Relaxed structures from a DFT study of interstitial O near the interface of amorphous HfO2 on amorphous InGaZnO4

They can include metastable forms and reference structures, such as a clean host or a free molecule. Learned potentials proposed many of the starting structures, and made any amorphous part.

A periodic cell (Ga20Hf40In20O161Zn20, charge -1, net moment 1 μB), relaxed in r2SCAN:
261
Lattice="11 0 0 0 11 0 0 0 26.3517" pbc="T T T"
O 7.911 1.056 0.051
O 6.064 8.403 0.086
In 1.736 9.327 0.225
O 4.364 5.724 0.448
O 5.207 0.086 0.462
Ga 0.84 4.351 0.719
O 3.439 8.275 0.679
O 10.348 5.591 0.846
In 9.566 2.14 0.928
Zn 5.25 2.023 1.017
O 0.217 7.959 1.115
O 7.623 9.775 1.524
Zn 6.982 7.495 1.573
O 7.174 5.419 1.693
In 4.848 9.566 1.815
O 0.752 10.288 1.834
In 1.879 1.038 1.921
In 9.697 9.572 1.851
O 0.738 2.837 1.974
O 1.828 5.378 1.97
Zn 7.289 0.597 2.062
O 3.66 2.135 2.183
Ga 8.99 5.499 2.211
In 3.638 6.596 2.241
O 6.662 2.412 2.348
O 8.79 7.45 2.274
Ga 0.651 6.779 2.475
O 9.295 0.793 2.614
O 9.22 3.647 2.635
Zn 2.935 3.768 2.834
O 5.373 7.742 2.765
O 3.205 10.435 2.828
Zn 6.222 4.185 2.932
O 1.984 7.829 3.128
O 5.835 10.859 3.347
O 4.508 4.835 3.416
O 10.452 5.92 3.614
Ga 1.614 9.615 3.571
Zn 4.225 0.927 3.719
In 0.088 3.839 3.801
Zn 8.161 2.436 3.895
O 10.348 9.262 3.908
O 1.227 0.602 4.082
O 1.989 3.977 4.521
O 7.679 5.949 4.524
In 9.119 7.583 4.493
In 10.187 0.344 4.586
In 5.799 7.165 4.731
Ga 6.83 10.363 4.781
O 3.675 6.769 4.861
O 7.297 8.639 4.928
O 6.729 3.249 5.014
O 10.122 2.582 5.128
O 8.148 0.667 5.163
O 3.715 1.746 5.372
O 2.062 9.4 5.426
In 3.664 4.746 5.489
Ga 7.254 4.77 5.89
In 2.016 0.609 6.095
Zn 5.4 2.135 6.093
Ga 2.989 7.941 6.059
O 5.927 0.079 6.223
O 5.631 5.579 6.258
O 9.909 7.47 6.439
O 10.969 10.735 6.459
O 4.752 8.436 6.611
Zn 0.394 8.769 6.683
Ga 10.563 2.961 6.892
Ga 7.702 0.893 7.051
O 0.084 4.69 7.146
O 1.811 7.306 7.295
O 8.328 4.774 7.378
Ga 4.885 10.098 7.405
O 3.293 4.356 7.479
Ga 9.757 5.971 7.455
O 0.962 1.901 7.559
Zn 5.585 6.956 7.648
O 9.149 2.085 7.743
O 6.451 2.161 7.718
O 3.17 10.72 7.685
O 8.497 10.447 7.842
Zn 1.727 5.469 7.956
In 10.358 0.297 8.447
O 7.198 7.209 8.621
O 0.643 9.443 8.679
O 5.861 10.38 8.884
In 7.768 3.32 8.99
Zn 1.973 2.261 9.118
O 4.489 6.363 9.077
Ga 4.203 4.457 9.179
O 10.36 6.381 9.181
In 7.6 9.149 9.157
Ga 2.386 9.998 9.236
Zn 5.412 1.275 9.434
O 3.884 2.63 9.531
Ga 10.938 8.096 9.735
O 6.091 4.432 9.949
O 2.392 5.29 9.943
O 3.644 8.857 9.929
O 1.891 0.456 10.168
Ga 3.174 7.045 10.322
O 9.337 8.69 10.309
O 9.804 0.793 10.36
O 6.999 1.894 10.429
In 6.324 6.551 10.484
O 9.085 3.841 10.552
Ga 9.657 5.575 10.711
O 1.387 7.732 10.818
O 1.314 2.755 10.915
O 6.538 8.763 11.003
O 4.673 0.454 11.073
Ga 4.876 9.649 11.206
Zn 0.347 0.448 11.445
Ga 1.709 4.419 11.533
O 8.184 6.29 11.543
In 8.016 0.516 11.63
In 3.228 1.815 11.55
O 4.504 6.651 11.644
Zn 6.676 3.321 11.761
O 0.044 5.215 11.876
O 3.452 3.95 12.134
In 8.633 8.3 12.351
In 9.812 3.188 12.488
Ga 1.105 8.204 12.625
O 1.047 10.02 12.644
O 9.263 10.209 12.576
O 4.17 9.186 12.845
Ga 4.408 5.313 12.859
O 7.944 2.202 12.973
O 10.905 1.571 13.138
O 6.129 4.551 13.149
O 10.487 7.507 13.232
O 6.625 10.819 13.213
O 2.093 6.832 13.425
O 2.842 1.177 13.511
Zn 2.81 10.264 13.622
O 1.205 3.977 13.655
Zn 7.713 5.843 13.681
O 7.245 7.692 13.72
Zn 5.846 8.993 13.84
Zn 10.448 10.665 13.933
O 9.414 4.671 13.957
Hf 0.304 5.789 14.106
Hf 1.414 2.197 14.483
Hf 7.15 1.03 14.687
O 4.289 5.675 14.687
O 1.94 8.988 14.934
O 5.526 2.384 15.183
Hf 3.113 7.366 15.287
O 8.755 10.974 15.315
Hf 5.637 4.365 15.411
O 0.529 0.283 15.477
O 4.86 8.41 15.525
O 7.347 5.273 15.644
O 8.37 2.497 15.751
O 1.722 5.847 15.778
O 10.258 6.059 15.873
O 2.812 2.674 15.957
O 0.06 2.773 15.969
O 5.868 10.96 15.963
Hf 9.171 4.335 16.14
Hf 9.83 1.184 16.487
O 3.083 10.87 16.52
Hf 4.472 1.367 16.661
Hf 1.237 9.762 16.716
O 7.548 7.893 16.956
O 10.793 8.274 17.149
Hf 5.993 9.172 17.062
O 2.443 7.901 17.231
O 5.396 4.434 17.372
Hf 0.639 6.445 17.394
Hf 1.713 3.345 17.559
O 10.878 4.386 17.658
O 10.321 10.632 17.776
O 8.312 4.672 17.95
O 5.85 1.623 18.11
Hf 6.779 6.163 18.147
O 5.16 7.557 18.084
Hf 9.02 8.739 18.151
O 9.278 1.966 18.309
O 3.451 2.378 18.385
O 7.585 10.18 18.355
O 2.185 10.339 18.414
O 2.101 5.179 18.566
O 4.944 10.087 18.657
O 0.979 1.998 18.779
Hf 3.531 8.56 19.056
Hf 5.237 3.352 19.209
Hf 9.787 3.762 19.264
O 10.592 6.235 19.32
O 8.132 7.222 19.281
Hf 9.818 0.447 19.651
O 5.828 5.382 19.741
Hf 6.292 0.327 19.757
Hf 2.587 0.918 19.788
O 1.665 7.848 19.758
O 9.997 9.149 19.937
O 6.84 2.602 20.241
Hf 1.36 5.822 20.359
O 4.572 1.337 20.46
O 8.62 4.78 20.506
O 0.576 0.237 20.686
O 0.374 4.107 20.731
O 4.252 7.676 20.726
O 2.958 9.994 20.67
O 8.146 0.122 20.756
O 9.711 2.218 20.771
O 4.155 3.898 20.83
Hf 9.261 6.647 20.932
Hf 0.793 9.174 21.1
O 2.278 2.092 21.445
O 6.006 9.993 21.492
Hf 4.662 5.785 21.604
Hf 7.562 3.628 21.806
O 0.134 7.076 21.777
Hf 0.373 2.329 21.902
O 7.964 7.846 21.891
O 2.53 5.963 21.983
O 6.495 5.268 22.303
Hf 4.184 9.27 22.293
Hf 4.146 2.398 22.362
Hf 7.922 9.807 22.352
O 2.093 8.711 22.646
O 10.109 9.599 22.56
O 4.02 0.271 22.87
O 6.182 2.488 22.927
O 8.914 5.575 22.852
O 5.094 7.432 23.13
O 4.15 4.34 23.24
O 8.77 2.886 23.27
O 0.601 0.866 23.463
Hf 1.525 6.975 23.454
O 0.433 3.46 23.554
Hf 7.238 6.764 23.586
O 8.524 0.155 23.968
O 7.271 8.815 24.092
O 3.277 2.17 24.334
Hf 9.685 4.442 24.382
Hf 10.397 10.451 24.377
O 3.967 9.301 24.536
O 6.129 0.342 24.572
Hf 7.353 1.999 24.579
O 0.078 6.049 24.597
O 2.934 6.356 24.715
Hf 4.133 0.278 24.891
O 5.89 5.864 24.907
O 0.602 8.655 24.887
Hf 1.205 2.076 25.019
Hf 3.98 4.359 25.202
O 8.486 6.398 25.24
Hf 4.565 7.427 25.333
O 8.203 3.644 25.594
O 5.549 3.092 25.772
Hf 7.256 10.036 25.783
O 10.811 0.8 25.933
O 10.717 3.324 25.93
Hf 10.148 7.305 25.866
O 9.295 9.282 25.897
O 2.232 3.714 26.024
O 2.387 0.406 26.118
Zn 6.783 4.798 26.269

A periodic cell (Ga20Hf40In20O161Zn20, charge -2), relaxed in r2SCAN:
261
Lattice="11 0 0 0 11 0 0 0 26.3517" pbc="T T T"
O 7.918 1.069 0.046
O 6.066 8.398 0.086
In 1.731 9.337 0.234
O 4.363 5.72 0.439
O 5.207 0.087 0.462
Ga 0.839 4.339 0.729
O 3.441 8.282 0.671
O 10.355 5.594 0.845
Zn 5.257 2.027 1.019
In 9.583 2.124 0.952
O 0.21 7.968 1.119
O 7.617 9.79 1.521
Zn 6.969 7.478 1.578
O 7.172 5.411 1.692
In 4.859 9.573 1.822
O 0.753 10.297 1.847
In 1.878 1.051 1.942
In 9.692 9.576 1.858
O 0.72 2.834 1.984
O 1.831 5.377 1.972
Zn 7.286 0.605 2.086
O 3.665 2.147 2.192
Ga 8.993 5.498 2.205
In 3.64 6.605 2.22
O 8.78 7.452 2.27
O 6.656 2.419 2.356
Ga 0.655 6.784 2.475
O 9.283 0.792 2.639
O 9.229 3.657 2.644
O 5.361 7.75 2.779
O 3.211 10.45 2.82
Zn 2.989 3.792 2.853
Zn 6.237 4.193 2.983
O 1.994 7.835 3.118
O 5.836 10.863 3.38
O 4.525 4.894 3.461
O 10.45 5.929 3.609
Ga 1.638 9.622 3.584
Zn 4.223 0.934 3.735
In 0.1 3.859 3.844
Zn 8.201 2.43 3.92
O 10.33 9.263 3.911
O 1.223 0.594 4.107
O 2.022 3.963 4.511
O 7.643 5.966 4.511
In 9.097 7.59 4.491
In 10.187 0.309 4.632
In 5.763 7.171 4.763
Ga 6.812 10.365 4.832
O 3.647 6.815 4.941
O 7.273 8.638 4.937
O 6.75 3.275 5
O 10.121 2.518 5.087
O 8.15 0.638 5.218
O 3.722 1.736 5.398
O 2.091 9.439 5.426
In 3.608 4.805 5.561
Ga 7.249 4.801 5.895
In 2.013 0.605 6.126
Zn 5.417 2.146 6.085
Ga 3.007 8.012 6.146
O 5.928 0.082 6.286
O 5.629 5.599 6.322
O 9.918 7.495 6.412
O 10.96 10.735 6.55
O 4.78 8.46 6.682
O 0.115 4.667 6.804
Zn 0.362 8.8 6.77
Ga 10.569 2.937 6.852
Ga 7.705 0.896 7.11
O 8.358 4.856 7.355
Ga 9.885 5.95 7.368
O 1.807 7.439 7.383
Ga 4.882 10.118 7.488
O 0.965 1.915 7.589
O 3.191 4.481 7.551
O 9.15 2.117 7.732
O 6.468 2.223 7.694
Zn 5.646 6.987 7.735
O 3.137 10.697 7.716
O 8.481 10.494 8.009
Zn 1.618 5.555 8.059
In 10.323 0.368 8.577
O 7.242 7.284 8.731
In 7.773 3.452 8.942
O 0.558 9.461 8.859
O 10.846 6.186 8.962
O 5.836 10.469 8.964
O 4.48 6.451 9.147
Zn 1.953 2.318 9.154
Ga 4.147 4.538 9.238
Ga 2.344 10.007 9.275
Zn 5.421 1.38 9.443
In 7.543 9.217 9.382
O 3.869 2.671 9.518
Ga 0.213 7.881 9.771
O 6.037 4.492 9.943
O 3.643 8.929 9.964
O 2.45 5.326 10.081
O 1.973 0.484 10.236
O 9.933 1.208 10.446
O 7.008 2.071 10.369
O 9.128 4.044 10.411
Ga 3.232 7.099 10.474
O 9.603 7.63 10.533
In 6.301 6.556 10.575
Ga 9.613 5.786 10.759
O 1.321 2.782 10.961
O 1.544 7.813 11.03
O 8.724 9.886 10.988
O 6.312 8.641 11.073
O 4.836 0.57 11.187
Ga 4.825 9.743 11.23
Zn 0.449 0.615 11.488
In 8.021 0.688 11.509
In 3.28 1.832 11.557
Ga 1.715 4.44 11.623
Zn 6.674 3.461 11.74
O 8.004 6.12 11.779
O 4.501 6.649 11.793
O 0.003 5.215 11.907
O 3.48 3.895 12.18
In 9.837 3.248 12.325
In 8.757 8.324 12.366
O 0.317 9.934 12.527
O 7.95 2.279 12.918
Ga 4.371 5.268 12.934
Ga 1.133 8.306 12.888
O 4.205 9.327 12.926
O 10.799 1.608 13.196
O 6.087 4.524 13.235
O 6.91 10.759 13.159
O 2.665 1.065 13.394
O 2.111 6.735 13.445
O 10.499 7.493 13.395
O 1.254 3.967 13.634
Zn 5.935 8.93 13.723
Zn 7.736 5.9 13.751
O 7.475 7.843 13.868
O 9.465 4.6 14.005
Zn 10.412 10.72 13.96
Hf 0.28 5.75 14.134
Zn 3.26 10.376 14.184
Hf 1.404 2.178 14.459
Hf 7.2 1.026 14.634
O 4.268 5.596 14.776
O 1.858 8.908 14.751
O 5.514 2.307 15.132
O 8.905 10.969 15.136
Hf 3.107 7.289 15.254
Hf 5.661 4.29 15.402
O 0.592 0.322 15.524
O 4.86 8.351 15.451
O 7.359 5.241 15.642
O 8.361 2.432 15.767
O 1.712 5.799 15.816
O 2.813 2.633 15.925
O 10.244 6.038 15.927
O 6.001 10.91 15.902
O 0.053 2.789 15.968
Hf 9.195 4.296 16.137
O 3.221 10.802 16.108
Hf 9.87 1.179 16.479
Hf 4.458 1.272 16.601
Hf 1.312 9.773 16.699
O 7.554 7.844 16.939
Hf 5.991 9.114 16.993
O 10.829 8.284 17.138
O 2.466 7.93 17.161
O 5.425 4.381 17.373
Hf 0.637 6.442 17.41
Hf 1.724 3.327 17.535
O 10.894 4.363 17.679
O 10.27 10.61 17.747
O 8.319 4.639 17.954
O 5.86 1.567 18.082
Hf 6.783 6.121 18.139
O 5.157 7.526 18.059
Hf 9.024 8.706 18.125
O 9.289 1.952 18.296
O 3.45 2.302 18.334
O 7.566 10.119 18.326
O 2.107 10.299 18.421
O 2.122 5.147 18.567
O 4.908 10.084 18.556
O 0.975 1.971 18.745
Hf 3.523 8.554 19.026
Hf 5.232 3.29 19.177
Hf 9.791 3.739 19.263
O 10.596 6.209 19.324
O 8.139 7.19 19.27
Hf 9.826 0.42 19.633
Hf 6.288 0.294 19.7
Hf 2.572 0.854 19.736
O 5.837 5.342 19.736
O 1.674 7.795 19.72
O 10.008 9.121 19.914
O 6.841 2.567 20.217
O 4.57 1.301 20.426
Hf 1.372 5.783 20.355
O 8.636 4.758 20.522
O 8.145 0.09 20.717
O 0.575 0.212 20.685
O 0.382 4.075 20.733
O 4.258 7.651 20.699
O 2.985 9.954 20.655
O 9.722 2.183 20.758
O 4.154 3.868 20.805
Hf 9.263 6.635 20.928
Hf 0.81 9.142 21.052
O 2.278 2.052 21.413
O 6.004 9.966 21.466
Hf 4.669 5.762 21.577
Hf 7.537 3.603 21.782
O 0.144 7.066 21.763
Hf 0.383 2.293 21.889
O 7.959 7.84 21.878
O 2.535 5.949 21.978
Hf 4.135 2.367 22.332
O 6.499 5.256 22.298
Hf 4.195 9.249 22.273
Hf 7.919 9.799 22.335
O 10.101 9.588 22.547
O 2.09 8.701 22.626
O 4.028 0.255 22.859
O 6.174 2.465 22.913
O 8.923 5.596 22.858
O 5.094 7.419 23.115
O 8.762 2.883 23.241
O 4.149 4.316 23.22
Hf 1.526 6.971 23.442
O 0.609 0.845 23.463
O 0.426 3.434 23.546
Hf 7.239 6.762 23.581
O 8.522 0.154 23.955
O 7.264 8.817 24.082
O 3.267 2.155 24.317
Hf 9.688 4.431 24.36
Hf 10.395 10.437 24.362
O 3.969 9.293 24.526
O 6.128 0.34 24.575
Hf 7.355 1.996 24.567
O 0.079 6.043 24.588
O 2.938 6.348 24.703
Hf 4.132 0.27 24.883
O 5.887 5.859 24.898
O 0.606 8.652 24.885
Hf 1.2 2.066 25.019
Hf 3.974 4.351 25.181
O 8.481 6.418 25.243
Hf 4.566 7.424 25.324
O 8.187 3.662 25.551
O 5.539 3.09 25.766
Hf 7.259 10.038 25.783
O 10.81 0.787 25.928
O 10.707 3.318 25.933
Hf 10.151 7.3 25.862
O 9.294 9.281 25.893
O 2.228 3.707 26.018
O 2.391 0.407 26.122
Zn 6.771 4.792 26.271

A periodic cell (Ga20Hf40In20O161Zn20, charge -2), relaxed in r2SCAN:
261
Lattice="11 0 0 0 11 0 0 0 26.3517" pbc="T T T"
O 7.902 1.053 0.048
O 6.069 8.401 0.09
In 1.741 9.329 0.224
O 5.205 0.088 0.462
O 4.377 5.722 0.45
Ga 0.86 4.358 0.72
O 3.443 8.273 0.684
In 9.549 2.159 0.912
O 10.37 5.607 0.87
Zn 5.259 2.027 1.012
O 0.218 7.974 1.118
O 7.631 9.779 1.526
Zn 6.992 7.501 1.58
O 7.183 5.423 1.702
In 4.854 9.569 1.815
O 0.761 10.298 1.837
In 1.886 1.048 1.919
In 9.705 9.585 1.853
O 0.764 2.855 1.984
O 1.844 5.388 1.974
Zn 7.295 0.602 2.061
O 3.671 2.143 2.184
Ga 8.999 5.51 2.223
In 3.651 6.599 2.243
O 6.671 2.421 2.341
O 8.797 7.458 2.288
Ga 0.656 6.784 2.47
O 9.298 0.816 2.62
O 9.234 3.658 2.635
O 5.383 7.751 2.774
O 3.213 10.446 2.825
Zn 2.946 3.771 2.851
Zn 6.23 4.189 2.947
O 1.986 7.836 3.131
O 5.846 10.867 3.349
O 4.516 4.843 3.431
O 10.464 5.931 3.625
Ga 1.625 9.625 3.573
Zn 4.235 0.935 3.721
In 0.101 3.848 3.804
Zn 8.182 2.441 3.895
O 10.354 9.28 3.911
O 1.235 0.619 4.087
O 1.998 3.996 4.535
O 7.689 5.968 4.536
In 9.136 7.596 4.506
In 10.202 0.353 4.603
In 5.813 7.183 4.747
Ga 6.846 10.38 4.786
O 3.691 6.79 4.866
O 7.312 8.656 4.931
O 6.749 3.271 5.005
O 10.129 2.602 5.137
O 8.166 0.676 5.182
O 3.73 1.761 5.373
O 2.097 9.43 5.419
In 3.666 4.772 5.511
Ga 7.268 4.786 5.9
In 2.036 0.617 6.102
Zn 5.422 2.146 6.087
Ga 3.008 7.968 6.062
O 5.934 0.095 6.22
O 5.644 5.596 6.276
O 9.916 7.487 6.453
O 10.994 10.735 6.478
O 4.772 8.444 6.627
Zn 0.407 8.776 6.734
Ga 10.569 2.987 6.903
Ga 7.718 0.894 7.08
O 0.089 4.714 7.181
O 1.817 7.335 7.281
O 8.34 4.799 7.39
Ga 4.903 10.111 7.414
O 0.979 1.926 7.541
O 3.294 4.417 7.505
Ga 9.767 6.004 7.49
O 6.472 2.184 7.71
Zn 5.599 6.963 7.683
O 3.186 10.724 7.696
O 9.166 2.099 7.759
O 8.529 10.455 7.867
Zn 1.724 5.517 7.998
In 10.391 0.315 8.471
O 7.214 7.232 8.651
O 0.665 9.448 8.721
O 5.907 10.427 8.862
In 7.771 3.345 8.999
Zn 1.964 2.322 9.109
O 4.502 6.405 9.127
Ga 4.204 4.501 9.217
O 10.396 6.426 9.209
In 7.611 9.175 9.199
Ga 2.409 10.031 9.268
Zn 5.421 1.299 9.438
O 3.889 2.662 9.515
Ga 10.979 8.132 9.839
O 6.1 4.462 9.967
O 2.386 5.362 9.967
O 3.667 8.9 9.971
O 1.867 0.504 10.149
O 9.836 0.803 10.382
O 7.015 1.91 10.429
Ga 3.181 7.096 10.392
O 9.345 8.699 10.35
O 9.098 3.874 10.541
In 6.333 6.59 10.524
Ga 9.661 5.608 10.719
O 1.307 2.824 10.888
O 1.424 7.814 10.931
O 6.517 8.796 11.027
O 4.659 0.482 11.054
Ga 4.864 9.693 11.293
Zn 0.365 0.418 11.492
In 3.208 1.846 11.522
In 8.048 0.534 11.638
Ga 1.712 4.466 11.561
O 8.198 6.319 11.572
O 4.527 6.703 11.7
Zn 6.675 3.331 11.771
O 0.032 5.245 11.894
O 3.477 3.993 12.083
In 8.701 8.313 12.407
In 9.825 3.216 12.48
O 9.31 10.232 12.586
Ga 1.235 8.297 12.806
O 1.136 10.114 12.753
Ga 4.4 5.331 12.882
O 4.152 9.268 12.937
O 7.955 2.225 12.969
O 10.9 1.599 13.143
O 6.133 4.565 13.157
O 6.646 10.827 13.186
O 10.562 7.553 13.277
O 2.16 6.752 13.411
O 2.853 1.287 13.467
O 1.222 3.995 13.639
Zn 7.709 5.851 13.708
O 7.282 7.713 13.747
Zn 5.861 8.987 13.855
O 9.429 4.687 13.97
Zn 2.96 10.393 13.972
Zn 10.49 10.678 13.957
Hf 0.315 5.807 14.115
Hf 1.416 2.213 14.473
Hf 7.16 1.018 14.689
O 4.295 5.613 14.723
O 1.835 8.813 14.901
O 5.502 2.333 15.166
Hf 3.131 7.302 15.305
O 8.777 10.978 15.306
Hf 5.655 4.309 15.419
O 0.531 0.31 15.515
O 4.874 8.352 15.526
O 7.35 5.254 15.653
O 8.351 2.499 15.76
O 1.726 5.815 15.808
O 10.265 6.071 15.89
O 5.93 10.914 15.944
O 2.797 2.689 15.957
O 0.031 2.8 15.963
O 3.131 10.845 16.034
Hf 9.192 4.331 16.146
Hf 9.824 1.188 16.497
Hf 4.398 1.266 16.581
Hf 1.326 9.789 16.701
O 7.571 7.872 16.951
Hf 6.007 9.143 17.053
O 2.487 7.894 17.238
O 10.832 8.295 17.171
O 5.399 4.416 17.375
Hf 0.647 6.46 17.408
Hf 1.701 3.338 17.558
O 10.881 4.393 17.671
O 10.263 10.632 17.789
O 8.324 4.663 17.96
O 5.818 1.576 18.083
O 5.182 7.545 18.108
Hf 9.036 8.734 18.141
Hf 6.785 6.146 18.156
O 9.261 1.973 18.32
O 3.419 2.305 18.353
O 7.554 10.137 18.361
O 2.135 10.311 18.43
O 2.115 5.155 18.577
O 4.896 10.097 18.591
O 0.94 1.99 18.777
Hf 3.519 8.562 19.05
Hf 5.21 3.296 19.167
Hf 9.79 3.76 19.269
O 10.6 6.219 19.333
O 8.143 7.207 19.279
Hf 6.278 0.321 19.711
Hf 9.816 0.446 19.653
Hf 2.559 0.859 19.75
O 5.841 5.343 19.746
O 1.67 7.81 19.76
O 10 9.122 19.947
O 6.822 2.565 20.209
O 4.554 1.308 20.442
Hf 1.372 5.798 20.364
O 8.633 4.773 20.534
O 8.137 0.111 20.741
O 0.564 0.228 20.704
O 0.38 4.089 20.74
O 4.255 7.653 20.726
O 2.97 9.962 20.684
O 9.697 2.214 20.785
O 4.15 3.874 20.809
Hf 9.267 6.653 20.933
Hf 0.804 9.155 21.08
O 2.273 2.066 21.429
O 5.999 9.974 21.484
Hf 4.675 5.76 21.585
Hf 7.535 3.593 21.77
O 0.144 7.07 21.783
Hf 0.378 2.309 21.891
O 7.949 7.846 21.882
O 2.538 5.945 21.99
Hf 4.13 2.37 22.334
O 6.508 5.25 22.305
Hf 4.193 9.249 22.285
Hf 7.913 9.806 22.338
O 2.091 8.7 22.65
O 10.1 9.592 22.564
O 4.018 0.255 22.868
O 6.17 2.459 22.91
O 8.938 5.621 22.873
O 5.104 7.419 23.134
O 4.158 4.319 23.226
O 8.736 2.909 23.267
Hf 1.53 6.966 23.449
O 0.606 0.857 23.47
O 0.417 3.444 23.551
Hf 7.245 6.761 23.582
O 8.52 0.163 23.962
O 7.279 8.812 24.093
O 3.273 2.159 24.326
Hf 9.686 4.441 24.371
Hf 10.392 10.45 24.369
O 3.966 9.291 24.543
O 6.126 0.333 24.57
Hf 7.335 2.001 24.574
O 0.087 6.044 24.609
O 2.945 6.345 24.714
Hf 4.13 0.27 24.883
O 5.896 5.85 24.905
O 0.602 8.656 24.891
Hf 1.203 2.079 25.018
Hf 3.994 4.354 25.186
O 8.483 6.392 25.264
Hf 4.572 7.419 25.333
O 8.223 3.628 25.614
O 5.564 3.083 25.757
Hf 7.26 10.034 25.78
O 10.801 0.814 25.934
O 10.731 3.343 25.938
Hf 10.152 7.305 25.868
O 9.297 9.285 25.898
O 2.248 3.713 26.02
O 2.385 0.406 26.119
Zn 6.808 4.807 26.271
